Relaxed point defects in MnGeN2 (Pna21)

Each is one defect in a periodic cell, named by the atoms that it adds and removes. Nearby atoms may have rearranged, and its site needn't be the most stable one. Unless it was free, the lattice is the bulk crystal's, which may come from another functional.

One interstitial H atom (Ge8HMn8N16, net moment 1 μB), relaxed in r2SCAN with the lattice free:
33
Lattice="-5.4318 0.0107 -5.2465 -0.0028 -6.6173 5.262 -10.9014 -13.2114 10.5573" pbc="T T T"
N -5.795 -3.971 -0.71
N -3.297 -2.309 -0.531
Mn -5.026 -5.758 0.022
N -7.911 -7.245 1.869
N -4.937 -5.633 2.118
N -2.223 -4.26 2.085
Ge -3.16 -5.771 2.644
Mn -8.506 -9.039 2.692
Mn -5.922 -7.421 2.676
H -7.092 -8.958 3.305
N -11.263 -10.572 4.543
N -3.101 -5.879 4.504
N -8.785 -8.901 4.757
N -6.001 -7.526 4.82
Mn -10.477 -12.336 5.327
Mn -7.779 -10.694 5.285
Ge -5.057 -9.063 5.32
Ge -2.372 -7.401 5.264
N -13.3 -13.879 7.182
N -5.042 -9.208 7.196
N -10.385 -12.195 7.417
N -7.63 -10.839 7.375
Mn -14.056 -15.668 7.94
Mn -11.331 -14.011 7.934
Ge -8.603 -12.34 7.928
Ge -5.85 -10.717 7.929
N -8.534 -12.501 9.789
N -11.494 -14.142 10.03
Mn -13.223 -17.313 10.559
Ge -10.553 -15.661 10.572
Ge -7.803 -14.018 10.567
N -10.568 -15.803 12.428
Ge -11.346 -17.296 13.219

One interstitial S atom (Ge16Mn16N32S), relaxed in r2SCAN with the lattice free:
65
Lattice="5.4673 -6.6604 5.3019 5.4438 -6.6579 -5.2742 5.5126 6.7182 -5.2774" pbc="T T T"
N 8.814 2.382 -8.462
Mn 10.533 -0.779 -7.861
N 7.942 0.767 -6.101
N 10.52 -3.89 -5.93
N 7.649 -2.277 -5.769
N 10.393 -0.885 -5.762
Mn 11.399 -5.784 -5.411
Mn 5.912 -5.851 -5.28
Mn 8.561 -4.134 -5.258
Ge 5.86 -2.504 -5.277
Mn 8.711 2.528 -5.267
Ge 5.909 4.19 -5.279
Mn 14.184 -4.062 -5.241
Ge 11.334 -2.403 -5.218
Ge 8.596 -0.739 -5.226
S 5.661 0.221 -3.817
N 8.545 -7.355 -3.396
N 14.051 -7.359 -3.367
N 5.814 -2.763 -3.421
N 11.31 -2.574 -3.368
N 5.843 4.117 -3.402
N 8.62 -0.606 -3.343
N 6.038 -5.755 -3.168
N 11.514 -5.649 -3.167
N 8.74 -4.28 -3.166
N 8.913 2.45 -3.154
N 3.352 2.366 -3.149
Mn 10.517 -7.497 -2.715
Ge 13.337 -5.801 -2.669
Ge 10.529 -4.09 -2.677
Mn 7.755 -2.431 -2.65
Mn 7.762 -9.163 -2.647
Mn 13.266 -9.125 -2.571
Ge 7.821 -5.827 -2.62
Ge 5.086 -4.252 -2.626
Mn 10.611 -0.753 -2.605
N 6.253 1.281 -2.647
Mn 4.644 -1.335 -2.537
Ge 8.063 0.944 -2.486
Ge 5.072 2.699 -2.509
N 7.873 -5.963 -0.753
N 5.174 -4.035 -0.758
N 10.604 -3.94 -0.809
N 2.441 0.677 -0.773
N 10.652 -10.71 -0.749
N 10.282 -7.767 -0.665
Mn 11.316 -5.879 -0.663
N 7.582 -9.047 -0.551
N 8.043 0.752 -0.639
N 2.193 -2.39 -0.5
N 7.71 -2.33 -0.534
N 4.936 -0.995 -0.513
N 10.462 -0.939 -0.512
Ge 8.543 -7.534 -0.019
Mn 5.908 -5.828 0.033
Mn 8.692 -4.174 0.026
Ge 5.931 -2.503 0.007
Ge 3.145 -0.85 0.02
Ge 8.689 -0.833 0.047
N 8.351 -7.458 1.852
N 5.9 -2.622 1.874
N 6.082 -5.663 2.122
Mn 7.746 -9.236 2.704
Ge 7.859 -5.84 2.659
Ge 5.172 -4.133 2.662

One interstitial B atom (BGe16Mn16N32, net moment 1 μB), relaxed in r2SCAN with the lattice free:
65
Lattice="-5.4777 -6.6449 -5.2673 -5.4833 6.6352 -5.2488 5.5074 6.6302 -5.2804" pbc="T T T"
Mn -3.157 4.122 -13.15
Mn -5.817 5.823 -13.117
Ge -3.083 7.477 -13.145
N -5.785 2.624 -11.285
N -3.04 7.304 -11.277
N -3.293 4.289 -11.054
N -0.545 5.675 -11.055
N -6.02 5.682 -11.029
Mn -7.773 2.496 -10.627
Mn -5.025 0.805 -10.517
Mn -2.283 2.531 -10.489
Ge -5.071 4.153 -10.504
Ge -2.325 5.785 -10.506
Mn -2.176 8.969 -10.437
N 0.385 4.031 -8.686
N 0.35 10.645 -8.654
N -7.919 -0.711 -8.623
N -2.296 -0.614 -8.566
N -7.549 2.22 -8.608
N -5.122 4.018 -8.639
N -2.391 5.942 -8.641
N -4.864 0.969 -8.416
N 0.609 1.016 -8.386
N -2.145 2.391 -8.401
N 0.579 7.586 -8.405
N -2.16 8.97 -8.394
Mn -3.162 -2.467 -8.004
Mn -5.933 -0.781 -7.868
Ge -5.843 2.475 -7.899
Mn -3.16 4.157 -7.861
Mn -5.912 5.807 -7.869
Mn -0.422 5.795 -7.863
Ge 2.367 7.445 -7.871
Ge -3.153 7.454 -7.876
Ge -0.358 9.119 -7.873
Ge -3.095 0.879 -7.841
Ge -0.359 2.531 -7.848
N 2.518 3.479 -6.572
N -5.833 -4.018 -5.984
N -3.1 0.718 -5.983
N -5.788 2.618 -6.021
N -0.423 2.626 -5.978
N -3.11 7.35 -6.019
N 2.44 7.408 -6
N -3.3 -2.323 -5.831
N -3.322 4.307 -5.773
N -0.636 5.696 -5.762
N -5.962 5.755 -5.751
B 2.174 4.362 -5.614
Ge -5.095 -2.473 -5.277
Ge -2.328 -0.803 -5.274
Mn 0.465 0.863 -5.276
Mn -5.006 -5.754 -5.199
Mn -5.056 0.837 -5.229
Mn -2.365 2.511 -5.217
Ge -5.099 4.172 -5.24
Ge -2.4 5.835 -5.222
Ge 3.269 5.954 -5.173
Ge 0.246 4.16 -5.147
N -2.4 -0.705 -3.396
N 0.251 4.032 -3.277
N 0.554 0.986 -3.169
N -2.199 2.331 -3.134
Mn -3.066 -2.633 -3.024
Ge -0.427 2.471 -2.572

One interstitial Cu atom (CuGe16Mn16N32, net moment 1 μB), relaxed in r2SCAN with the lattice free:
65
Lattice="-5.467 -6.6654 -5.2871 -5.4685 6.6499 -5.2653 5.4925 6.648 -5.2925" pbc="T T T"
Mn -3.156 4.165 -13.174
Mn -5.882 5.821 -13.186
Ge -3.145 7.492 -13.156
N -5.504 2.607 -11.419
Mn -7.209 1.733 -11.342
N -3.102 7.349 -11.289
N -3.277 4.318 -11.084
N -6.039 5.666 -11.089
N -0.577 5.709 -11.127
N -0.542 12.337 -11.081
Mn -2.314 2.498 -10.561
Ge -2.341 5.829 -10.564
Mn -2.286 9.145 -10.553
Mn -4.998 0.772 -10.534
Ge -5.056 4.169 -10.541
Cu -8.178 3.175 -9.827
N -7.899 -0.676 -8.658
N -2.379 -0.667 -8.668
N -5.138 4.026 -8.671
N 0.291 4.1 -8.657
N -2.396 5.937 -8.711
N 0.355 10.7 -8.703
N -2.174 2.379 -8.458
N 0.641 7.615 -8.549
N -4.911 0.993 -8.441
N 0.549 1.005 -8.444
N -2.18 9.024 -8.374
N -7.699 2.416 -8.195
Ge -3.173 7.423 -7.972
Ge -0.29 9.117 -8.003
Mn -3.148 -2.479 -7.919
Mn -5.911 -0.811 -7.927
Ge -3.115 0.861 -7.909
Ge -5.869 2.51 -7.88
Ge -0.396 2.54 -7.905
Mn -3.167 4.163 -7.903
Mn -5.902 5.822 -7.889
Ge 2.385 7.506 -7.91
Mn 2.21 4.321 -7.775
Mn -0.462 5.956 -7.83
N -3.226 7.176 -6.088
N -5.828 -4 -6.011
N -3.051 0.735 -6.047
N -5.803 2.642 -6.012
N -0.331 2.645 -6.033
N 2.419 7.343 -6.04
N -3.372 -2.243 -5.829
N -3.287 4.249 -5.792
N 2.185 4.313 -5.719
N -0.562 5.657 -5.746
Ge -2.343 -0.787 -5.26
Mn -5.031 0.828 -5.329
Mn 0.396 0.834 -5.291
Ge -5.073 4.17 -5.267
Mn -5.079 -5.8 -5.245
Ge -5.144 -2.442 -5.246
Mn -2.282 2.488 -5.24
Ge 0.397 4.147 -5.216
Ge -2.363 5.763 -5.232
Ge 3.157 5.838 -5.241
N -2.378 -0.662 -3.387
N 0.337 4.037 -3.355
N 0.519 0.991 -3.193
N -2.176 2.391 -3.136
Ge -0.396 2.518 -2.591

One interstitial C atom (CGe16Mn16N32), relaxed in r2SCAN with the lattice free:
65
Lattice="5.5164 -6.5944 5.2663 5.4905 -6.5818 -5.2232 5.5343 6.6314 -5.239" pbc="T T T"
N 8.871 2.359 -8.368
Mn 10.474 -0.897 -7.766
N 7.983 0.707 -5.964
N 10.693 -3.938 -5.939
N 7.698 -2.313 -5.754
N 10.483 -0.948 -5.675
Mn 5.931 -5.772 -5.229
Mn 11.477 -5.732 -5.18
Mn 8.769 -4.084 -5.19
Mn 14.247 -4.072 -5.189
Ge 5.91 -2.45 -5.222
Ge 11.5 -2.43 -5.157
Ge 8.688 -0.827 -5.182
Mn 6.005 0.825 -5.212
Mn 8.758 2.51 -5.22
Ge 5.981 4.179 -5.189
N 14.11 -7.301 -3.355
N 5.807 -2.582 -3.356
N 8.622 -7.279 -3.331
N 8.105 -4.332 -3.287
C 9.257 -3.663 -3.312
N 11.688 -2.466 -3.299
N 8.621 -0.675 -3.32
N 5.922 4.015 -3.333
N 3.374 2.366 -3.161
N 5.878 -5.785 -3.103
N 11.687 -5.579 -3.095
N 6.125 0.991 -3.114
N 8.901 2.343 -3.131
Mn 7.796 -2.452 -2.705
Mn 7.856 -9.099 -2.598
Mn 13.341 -9.053 -2.57
Mn 10.615 -7.342 -2.594
Ge 13.455 -5.761 -2.565
Ge 5.111 -4.148 -2.597
Mn 5.106 -0.787 -2.584
Mn 10.642 -0.784 -2.602
Ge 7.906 0.857 -2.572
Ge 5.153 2.498 -2.591
Ge 7.634 -5.948 -2.546
Ge 10.928 -3.977 -2.533
N 10.682 -10.566 -0.706
N 7.909 -5.895 -0.717
N 5.195 -3.985 -0.735
N 10.801 -3.955 -0.675
N 2.458 0.732 -0.74
N 7.962 0.718 -0.713
N 7.732 -2.336 -0.56
N 7.732 -8.914 -0.526
N 10.477 -7.527 -0.506
N 2.234 -2.312 -0.488
N 4.986 -0.937 -0.488
N 10.496 -0.947 -0.508
Ge 8.695 -7.408 0.038
Mn 8.783 -4.103 -0.014
Ge 5.953 -2.466 0.019
Ge 3.195 -0.796 0.026
Ge 8.701 -0.83 0.005
Mn 5.928 -5.774 0.063
N 8.692 -7.227 1.892
N 5.883 -2.588 1.886
N 6.127 -5.616 2.137
Mn 8.04 -9.019 2.699
Ge 7.918 -5.731 2.659
Ge 5.148 -4.112 2.655

One interstitial F atom (FGe16Mn16N32, net moment 1 μB), relaxed in r2SCAN with the lattice free:
65
Lattice="-5.4952 -6.6196 -5.2681 -5.4713 6.6147 -5.2801 5.4651 -6.5986 -5.261" pbc="T T T"
N -4.932 -5.622 -13.744
Mn -3.187 -9.085 -13.161
Ge -3.156 -5.768 -13.175
Ge -6.012 -4.198 -13.204
N -5.813 -3.97 -11.366
N -3.116 -5.918 -11.317
N -3.278 -9.016 -11.055
N -8.773 -2.358 -11.103
N -6.044 -0.946 -11.094
N -3.206 -2.317 -10.956
Ge -2.373 -7.45 -10.553
Mn -5.086 -5.803 -10.604
Ge -5.043 -2.453 -10.605
Ge -7.832 -0.835 -10.565
Mn -2.281 -4.155 -10.52
Ge -2.291 -0.778 -10.446
Mn -2.034 -10.709 -10.29
N -0.79 -9.512 -9.22
N -2.481 -7.277 -8.699
N -5.142 -2.637 -8.743
N 0.35 -2.62 -8.653
N -7.933 -0.7 -8.705
N -2.369 -0.767 -8.584
N -4.924 -5.66 -8.522
N 0.58 -5.66 -8.363
N -2.166 -4.267 -8.424
N -4.962 0.857 -8.44
N -7.607 2.306 -8.445
N -2.345 2.161 -8.329
F 0.998 -8.622 -7.975
Ge -5.915 -4.163 -8.04
Mn -5.989 -0.897 -7.973
Mn -3.144 -9.122 -7.923
Mn -0.575 -7.41 -7.932
Ge -3.166 -5.76 -7.922
Ge -0.386 -4.136 -7.868
Mn -3.216 -2.527 -7.868
Mn -0.395 -0.828 -7.861
Ge -5.819 2.408 -7.896
Ge 2.378 -5.748 -7.827
Ge -3.231 0.664 -7.811
Mn 2.854 -9.044 -7.672
N -5.828 -4.044 -6.211
N -3.105 -5.924 -6.054
N -0.351 -4.013 -6.006
N -3.121 0.62 -5.956
N -5.782 2.586 -6.027
N 2.509 -5.795 -5.919
N -6.065 -0.916 -5.899
N -0.565 -1.011 -5.779
N -5.988 5.65 -5.777
N -3.349 -2.371 -5.704
Ge -5.182 -2.482 -5.396
Mn -5.05 -5.757 -5.301
Mn 0.456 -5.793 -5.264
Mn -2.321 -4.152 -5.252
Mn -2.302 2.453 -5.333
Ge -5.047 4.115 -5.257
Ge 0.429 -2.515 -5.245
Ge -2.339 -0.865 -5.175
Mn -5.067 0.798 -5.192
N 0.371 -2.668 -3.38
N -2.241 -0.626 -3.326
N -2.208 2.353 -3.242
Mn -0.308 -0.835 -2.598
